Relaxed surfaces of Sc3Pd4Ge4 (Immm)

Miller indices refer to the conventional cell with roughly a = 4.0 Å, b = 6.9 Å, c = 13.3 Å. A slab's termination, or an adsorbate's site, needn't be the most stable one. Unless it was free, the lattice is the bulk crystal's, which may come from another functional.

A (121) slab (16 Ge, 16 Pd and 12 Sc atoms), relaxed in r2SCAN+rVV10:
44
Lattice="7.8047 0 0 -2.6521 9.2602 0 0 0 24.0253" pbc="T T F"
Ge 5.369 1.46 7.586
Pd 2.173 8.378 7.691
Ge 1.632 2.768 7.832
Sc 1.116 5.409 7.987
Pd -0.709 3.11 8.108
Ge 3.715 6.613 8.213
Pd -1.712 6.09 8.447
Sc 0.059 0.185 8.468
Sc 4.055 3.838 8.518
Ge -0.124 7.921 8.514
Pd 3.144 1.099 8.752
Pd 5.661 1.849 10.109
Ge 6.362 4.277 10.126
Ge 2.573 5.464 10.371
Sc 2.163 8.287 10.358
Pd 0.199 6.185 10.544
Sc 1.05 2.946 10.802
Pd -0.755 8.883 10.867
Sc 5.052 6.708 10.968
Ge 7.34 0.358 11.142
Ge 3.51 1.469 11.261
Pd 4.17 3.92 11.455
Pd -1.107 4.701 12.571
Ge -0.447 7.152 12.765
Ge 3.528 8.264 12.883
Sc 5.815 1.913 13.058
Sc 2.013 5.675 13.223
Pd 1.166 8.998 13.158
Pd 2.864 2.437 13.481
Sc 0.9 0.334 13.667
Ge 0.49 3.157 13.655
Ge 4.506 4.345 13.899
Pd 5.206 6.773 13.916
Pd -0.081 7.522 15.273
Ge 3.186 0.7 15.511
Sc -0.993 4.783 15.507
Pd 4.775 2.531 15.578
Sc 3.004 8.437 15.558
Ge 7.152 2.008 15.812
Pd 3.772 5.511 15.917
Sc 1.947 3.212 16.038
Ge 1.431 5.854 16.193
Pd 0.889 0.243 16.334
Ge 5.498 7.162 16.439

A (001) slab (8 Ge, 8 Pd and 6 Sc atoms), relaxed in r2SCAN+rVV10 with the first 8 atoms held:
22
Lattice="3.992 0 0 0 6.9682 0 0 0 26.6371" pbc="T T F"
Sc 0 3.484 10.847
Sc 0 0 12.495
Ge 1.996 2.184 12.495
Ge 1.996 4.784 12.495
Sc 0 3.484 14.143
Pd 1.996 1.405 14.831
Pd 1.996 5.563 14.831
Ge 0 0 15.44
Sc 1.996 0 7.669
Pd 0 2.041 8.238
Pd 0 4.927 8.238
Ge 1.996 3.484 8.399
Ge 0 0 9.617
Pd 1.996 1.43 10.182
Pd 1.996 5.538 10.182
Ge 1.996 3.484 16.187
Pd 0 2.073 16.846
Pd 0 4.895 16.846
Sc 1.996 0 17.695
Sc 1.996 3.484 18.975
Ge 0 1.333 19.253
Ge 0 5.635 19.253

A (110) slab (24 Ge, 24 Pd and 18 Sc atoms), relaxed in r2SCAN+rVV10:
66
Lattice="7.8047 0 0 -0.4586 13.7727 0 0 0 25.2915" pbc="T T F"
Sc -0.262 10.093 7.664
Sc 2.935 12.02 7.918
Ge 5.713 12.017 7.892
Ge 2.295 9.315 8.091
Pd 4.636 9.767 8.291
Pd 0.811 7.423 8.51
Ge 6.285 2.276 8.644
Pd 0.874 2.643 8.601
Pd 5.046 0.182 8.897
Ge 1.087 5.083 9.011
Ge 6.229 8.119 9
Ge 2.814 1.324 9.118
Sc 3.591 6.866 9.429
Sc -0.406 13.634 9.536
Ge 5.222 4.216 9.731
Ge 1.117 11.089 9.82
Pd 2.876 3.748 10.196
Pd 6.787 6.034 10.178
Pd 6.519 10.755 10.184
Pd 2.491 12.958 10.446
Sc 3.653 10.337 10.797
Sc 0.611 8.591 10.902
Sc -0.112 3.418 11.008
Sc 4.776 1.758 11.117
Pd 1.525 5.852 11.488
Pd 5.55 8.212 11.478
Pd 5.181 12.795 11.54
Pd 1.883 1.427 11.659
Ge 3.174 7.649 11.99
Ge 7.336 0.744 12.157
Ge 5.866 10.545 12.534
Sc 4.694 5.185 12.646
Ge 7.15 6.622 12.63
Sc 0.562 12.071 12.646
Ge 2.238 3.748 12.661
Ge 3.063 13.597 12.757
Ge 2.052 9.625 13.134
Ge 6.214 2.721 13.302
Pd 7.505 8.943 13.633
Pd 3.838 2.158 13.814
Pd 0.059 4.518 13.803
Pd 3.748 11.347 13.751
Sc 4.612 8.611 14.174
Sc 1.695 6.951 14.283
Sc 0.972 1.779 14.39
Sc 5.735 0.033 14.494
Pd 6.438 11.184 14.846
Pd 2.601 4.335 15.113
Pd 6.511 6.622 15.096
Pd 2.411 13.387 15.108
Ge 0.007 13.053 15.471
Ge 4.166 6.153 15.561
Sc 1.531 10.508 15.755
Sc 5.797 3.503 15.863
Ge 6.574 9.045 16.173
Ge 3.159 2.25 16.292
Ge 0.496 5.286 16.28
Pd 4.342 10.187 16.395
Ge 3.103 8.093 16.647
Pd 0.709 7.726 16.691
Pd 0.772 2.946 16.781
Pd 4.752 0.603 17.001
Ge 7.093 1.055 17.201
Ge 3.216 12.125 17.399
Sc 5.994 12.122 17.373
Sc 1.845 0.276 17.627

A (114) slab (20 Ge, 20 Pd and 15 Sc atoms), relaxed in r2SCAN+rVV10:
55
Lattice="8.0307 0 0 -0.0466 9.6324 0 0 0 26.4509" pbc="T T F"
Ge 0.091 2.039 8.021
Ge 0.644 7.478 8.014
Pd 3.999 4.909 8.205
Pd 5.864 0.929 8.419
Ge 4.064 2.516 8.431
Pd 6.367 3.698 8.501
Sc 1.055 4.748 8.503
Sc 2.872 9.63 8.458
Ge 2.976 6.969 8.631
Sc 6.005 6.947 8.778
Pd 0.195 9.551 9.335
Pd 1.895 2.337 9.732
Ge 6.981 5.045 10.449
Ge 5.985 9.208 10.469
Pd 4.248 1.335 10.804
Sc 7.1 2.23 10.845
Sc 4.044 4.523 10.826
Pd 3.772 8.056 10.778
Sc 1.037 7.065 10.867
Ge 2.011 0.206 11.12
Ge 1.197 4.167 11.278
Pd 6.213 6.997 11.775
Pd 7.777 9.401 12.256
Ge 4.916 2.609 12.798
Ge 4.008 6.696 12.884
Sc 2.031 2.159 13.225
Sc 7.053 4.539 13.246
Pd 1.807 5.522 13.241
Pd 2.208 8.427 13.209
Sc 4.993 9.41 13.205
Ge 0.007 7.254 13.567
Ge 7.176 1.708 13.653
Pd 4.269 4.549 14.195
Pd 5.833 6.952 14.676
Ge 2.864 0.151 15.173
Ge 2.051 4.112 15.331
Sc 4.992 2.087 15.606
Pd 7.845 2.982 15.647
Sc 2.978 6.884 15.584
Sc -0.029 9.427 15.625
Pd 0.243 5.894 15.673
Ge 6.061 4.742 15.982
Ge 5.065 8.904 16.002
Pd 2.167 1.98 16.719
Pd 3.82 4.399 17.115
Sc 6.041 7.003 17.673
Ge 1.039 6.981 17.82
Sc 2.96 9.202 17.948
Pd 5.725 0.619 17.95
Ge -0.002 1.801 18.02
Pd 6.228 3.388 18.032
Sc 1.144 4.319 17.993
Pd 0.017 9.041 18.246
Ge 3.971 2.278 18.43
Ge 3.372 6.472 18.437
